Relaxed structures: amorphous Y0.6Al0.4O1.29N0.14 on 4H-SiC

The learned potential PET-MAD made the insulator by melting and quenching. DFT then relaxed each cell, the stacks only partly.

A periodic stack with two interfaces, and hydrogen caps where the channel is cut (Al17C120H24N8O63Si120Y25), relaxed in r2SCAN:
377
Lattice="9.2284 5.328 0 -9.2284 5.328 0 0 0 45.3908" pbc="T T T"
Si 0.016 0.034 0.007
Si 1.529 2.688 0.037
Si -4.6 2.69 0.085
Si 4.545 2.654 0.069
Si -6.179 5.364 0.17
C -0.037 1.811 0.606
C -1.543 4.497 0.573
C 1.545 4.486 0.606
C 4.604 4.454 0.582
C 7.691 4.452 0.557
C -3.088 7.139 0.602
C 0.002 7.149 0.59
C 3.08 7.129 0.621
C 6.159 7.094 0.572
C 3.042 1.797 0.735
C -7.709 4.466 0.691
C -4.617 4.457 0.668
Si -0.011 1.782 2.504
Si -4.609 4.441 2.542
Si 4.613 4.444 2.496
Si 7.689 4.439 2.48
Si -1.536 4.452 2.486
Si 1.541 4.451 2.5
Si -3.072 7.108 2.502
Si -0.001 7.112 2.491
Si 3.074 7.105 2.517
Si 6.159 7.094 2.494
Si 1.529 9.768 2.545
Si 3.068 1.782 2.566
C -1.538 0.888 3.142
C 1.538 0.888 3.142
C -6.152 3.552 3.142
C -3.076 3.552 3.142
C 0 3.552 3.142
C 3.076 3.552 3.142
C 6.152 3.552 3.142
C -4.614 6.216 3.142
C -1.538 6.216 3.142
C 1.538 6.216 3.142
C 4.614 6.216 3.142
C 0 8.88 3.142
Si -1.538 0.888 5.036
Si 1.538 0.888 5.036
Si -6.152 3.552 5.036
Si -3.076 3.552 5.036
Si 0 3.552 5.036
Si 3.076 3.552 5.036
Si 6.152 3.552 5.036
Si -4.614 6.216 5.036
Si -1.538 6.216 5.036
Si 1.538 6.216 5.036
Si 4.614 6.216 5.036
Si 0 8.88 5.036
C -3.076 1.776 5.666
C 0 1.776 5.666
C 3.076 1.776 5.666
C -7.69 4.44 5.666
C -4.614 4.44 5.666
C -1.538 4.44 5.666
C 1.538 4.44 5.666
C 4.614 4.44 5.666
C 7.69 4.44 5.666
C -3.076 7.104 5.666
C 0 7.104 5.666
C 3.076 7.104 5.666
Si -3.076 1.776 7.554
Si 0 1.776 7.554
Si 3.076 1.776 7.554
Si -7.69 4.44 7.554
Si -4.614 4.44 7.554
Si -1.538 4.44 7.554
Si 1.538 4.44 7.554
Si 4.614 4.44 7.554
Si 7.69 4.44 7.554
Si -3.076 7.104 7.554
Si 0 7.104 7.554
Si 3.076 7.104 7.554
C 0 0 8.178
C -4.614 2.664 8.178
C -1.538 2.664 8.178
C 1.538 2.664 8.178
C 4.614 2.664 8.178
C -6.152 5.328 8.178
C -3.076 5.328 8.178
C 0 5.328 8.178
C 3.076 5.328 8.178
C 6.152 5.328 8.178
C -1.538 7.992 8.178
C 1.538 7.992 8.178
Si 0 0 10.071
Si -4.614 2.664 10.071
Si -1.538 2.664 10.071
Si 1.538 2.664 10.071
Si 4.614 2.664 10.071
Si -6.152 5.328 10.071
Si -3.076 5.328 10.071
Si 0 5.328 10.071
Si 3.076 5.328 10.071
Si 6.152 5.328 10.071
Si -1.538 7.992 10.071
Si 1.538 7.992 10.071
C -3.076 1.776 10.702
C 0 1.776 10.702
C 3.076 1.776 10.702
C -7.69 4.44 10.702
C -4.614 4.44 10.702
C -1.538 4.44 10.702
C 1.538 4.44 10.702
C 4.614 4.44 10.702
C 7.69 4.44 10.702
C -3.076 7.104 10.702
C 0 7.104 10.702
C 3.076 7.104 10.702
H -3.076 1.776 11.772
H 0 1.776 11.772
H 3.076 1.776 11.772
H -7.69 4.44 11.772
H -4.614 4.44 11.772
H -1.538 4.44 11.772
H 1.538 4.44 11.772
H 4.614 4.44 11.772
H 7.69 4.44 11.772
H -3.076 7.104 11.772
H 0 7.104 11.772
H 3.076 7.104 11.772
H -3.076 1.776 15.632
H 0 1.776 15.632
H 3.076 1.776 15.632
H -7.69 4.44 15.632
H -4.614 4.44 15.632
H -1.538 4.44 15.632
H 1.538 4.44 15.632
H 4.614 4.44 15.632
H 7.69 4.44 15.632
H -3.076 7.104 15.632
H 0 7.104 15.632
H 3.076 7.104 15.632
C -3.076 1.776 16.702
C 0 1.776 16.702
C 3.076 1.776 16.702
C -7.69 4.44 16.702
C -4.614 4.44 16.702
C -1.538 4.44 16.702
C 1.538 4.44 16.702
C 4.614 4.44 16.702
C 7.69 4.44 16.702
C -3.076 7.104 16.702
C 0 7.104 16.702
C 3.076 7.104 16.702
Si 0 0 17.333
Si -4.614 2.664 17.333
Si -1.538 2.664 17.333
Si 1.538 2.664 17.333
Si 4.614 2.664 17.333
Si -6.152 5.328 17.333
Si -3.076 5.328 17.333
Si 0 5.328 17.333
Si 3.076 5.328 17.333
Si 6.152 5.328 17.333
Si -1.538 7.992 17.333
Si 1.538 7.992 17.333
C 0 0 19.227
C -4.614 2.664 19.227
C -1.538 2.664 19.227
C 1.538 2.664 19.227
C 4.614 2.664 19.227
C -6.152 5.328 19.227
C -3.076 5.328 19.227
C 0 5.328 19.227
C 3.076 5.328 19.227
C 6.152 5.328 19.227
C -1.538 7.992 19.227
C 1.538 7.992 19.227
Si -3.076 1.776 19.85
Si 0 1.776 19.85
Si 3.076 1.776 19.85
Si -7.69 4.44 19.85
Si -4.614 4.44 19.85
Si -1.538 4.44 19.85
Si 1.538 4.44 19.85
Si 4.614 4.44 19.85
Si 7.69 4.44 19.85
Si -3.076 7.104 19.85
Si 0 7.104 19.85
Si 3.076 7.104 19.85
C -3.076 1.776 21.738
C 0 1.776 21.738
C 3.076 1.776 21.738
C -7.69 4.44 21.738
C -4.614 4.44 21.738
C -1.538 4.44 21.738
C 1.538 4.44 21.738
C 4.614 4.44 21.738
C 7.69 4.44 21.738
C -3.076 7.104 21.738
C 0 7.104 21.738
C 3.076 7.104 21.738
Si -1.538 0.888 22.369
Si 1.538 0.888 22.369
Si -6.152 3.552 22.369
Si -3.076 3.552 22.369
Si 0 3.552 22.369
Si 3.076 3.552 22.369
Si 6.152 3.552 22.369
Si -4.614 6.216 22.369
Si -1.538 6.216 22.369
Si 1.538 6.216 22.369
Si 4.614 6.216 22.369
Si 0 8.88 22.369
C -1.538 0.888 24.262
C 1.538 0.888 24.262
C -6.152 3.552 24.262
C -3.076 3.552 24.262
C 0 3.552 24.262
C 3.076 3.552 24.262
C 6.152 3.552 24.262
C -4.614 6.216 24.262
C -1.538 6.216 24.262
C 1.538 6.216 24.262
C 4.614 6.216 24.262
C 0 8.88 24.262
Si -1.55 4.431 24.847
Si 1.545 4.445 24.85
Si -0.012 1.769 24.866
Si -4.62 4.427 24.899
Si -6.135 7.093 24.893
Si -3.078 7.116 24.898
Si 0.002 7.1 24.854
Si 3.085 7.087 24.922
Si 6.151 7.103 24.917
Si -1.534 9.768 24.924
Si 1.538 9.752 24.916
Si 4.62 4.432 24.955
C -1.56 4.402 26.681
C 0.028 7.053 26.696
C -0.009 1.755 26.785
C -4.615 4.412 26.777
C 1.551 4.417 26.766
C 3.09 7.037 26.821
C -3.066 7.106 26.766
C 6.16 7.087 26.805
C 1.541 9.715 26.808
C -1.52 9.758 26.821
C 4.622 4.398 26.894
C -6.115 7.059 26.909
Si 1.548 2.627 27.049
Si -3.066 5.325 27.287
Si -0.049 5.282 27.253
Si -1.476 7.938 27.356
Si 1.543 7.907 27.384
Si -1.555 2.674 27.462
Si -6.152 5.227 27.473
Si 3.083 5.265 27.544
Si 6.167 5.33 27.463
Si 4.613 7.96 27.468
Si 0.031 10.637 27.519
Si -4.535 7.953 27.642
O -0.184 5.165 28.864
O -2.974 5.363 28.913
O -1.289 7.849 28.953
O 1.489 7.766 29.024
O -6.125 5.086 29.113
O 6.172 5.372 29.119
O 4.58 7.952 29.075
N 0.164 0.136 29.195
N -1.519 2.816 29.16
O 2.866 5.079 29.184
N -4.425 7.856 29.384
Al -1.682 4.559 29.805
Y -2.469 8.932 30.22
Y 1.384 9.437 30.33
Y 0.09 2.014 30.364
Y 1.076 5.945 30.395
Y -4.503 5.679 30.5
Y 5.83 7.182 30.617
Y 3.376 3.392 30.947
O -2.999 4 31.097
O -1.007 5.533 31.215
O 1.294 3.811 31.283
O -6.205 6.584 31.57
O -0.642 9.29 31.638
O -1.384 1.482 31.75
O 1.464 7.561 31.886
O 6.02 4.803 32.103
Al -2.139 4.852 32.405
O 4.303 7.07 32.378
Al 7.704 5.265 32.452
N -3.495 5.905 33.058
Al 2.759 7.446 33.075
O 3.511 3.525 33.186
O -1.159 3.785 33.464
Y -0.031 8.278 33.556
Y 1.193 3.74 33.696
Y 4.681 5.355 33.812
Y -5.517 6.675 33.779
O 2.166 8.823 34.046
O 8.32 5.008 34.052
O 2.512 6.011 34.099
O 1.452 1.555 34.224
O -1.078 6.851 34.587
Al -2.681 6.19 34.735
Al -1.93 3.077 34.866
Al 0.162 0.685 35.072
O 5.886 7.188 35.157
O -3.809 7.41 35.459
O -2.667 4.55 35.598
Al -6.924 4.007 35.733
O 1.183 4.156 35.773
N -0.876 1.944 35.911
O -5.656 5.229 35.896
O 4.416 4.718 36.034
O 0.749 10.019 36.181
Y 2.501 5.742 36.377
Al 5.586 3.465 36.523
Al 6.855 6.376 36.513
O 2.958 7.96 36.624
Y -4.204 3.525 36.792
O 6.925 4.635 36.94
Y 0.391 3.057 37.469
Y -5.552 6.418 37.774
O 6.036 7.121 37.955
O -3.948 8.062 38.111
O 1.684 5.059 38.319
Y -0.028 9.575 38.414
O -4.263 4.861 38.551
O 2.209 2.536 38.708
O -0.356 1.09 38.775
O -0.864 4.252 38.848
O -7.055 4.924 38.903
O -0.261 7.254 38.902
Y 5.753 5.044 39.076
Al 0.227 5.613 39.198
Y -2.54 7.144 39.696
Al 2.352 4.123 39.801
Y -1.996 2.546 39.881
O -1.834 9.216 39.928
O 3.961 4.677 40.093
Y -5.495 3.891 40.245
Y 1.4 1.169 40.359
O 1.057 5.247 40.738
O 6.255 6.162 40.811
O -3.432 3.653 41.231
O 2.28 3.055 41.285
O -0.454 1.93 41.364
O -1.338 6.307 41.366
O 2.917 7.515 41.36
O 0.602 9.617 41.43
N -3.909 7.29 41.549
O -6.21 5.394 41.638
Y 0.558 7.251 41.863
Y 7.796 5.254 42.02
Y 4.314 3.965 42.163
Y 0.401 3.704 42.403
Al -2.479 6.736 42.621
Al -5.015 6.282 42.79
Al -3.186 3.64 42.945
Al -7.56 4.612 42.916
Al 3.232 7.259 43.048
O 6.138 5.131 43.617
N -3.344 5.381 43.607
O -1.559 7.9 43.639
O -1.714 2.904 43.68
O 0.11 5.49 43.689
O 3.205 5.562 43.674
N 1.748 8.181 43.664
O -4.544 2.714 43.758
O 1.522 2.703 43.834
O -9.048 5.314 43.758
O -4.898 7.819 43.849
O -6.232 5.421 43.93
Si -1.561 2.724 45.347
Si 6.147 5.292 45.258
Si 0.023 5.395 45.323
Si -1.539 8.005 45.31
Si -3.123 5.376 45.358
Si 3.083 5.362 45.359
Si 1.546 8.054 45.372
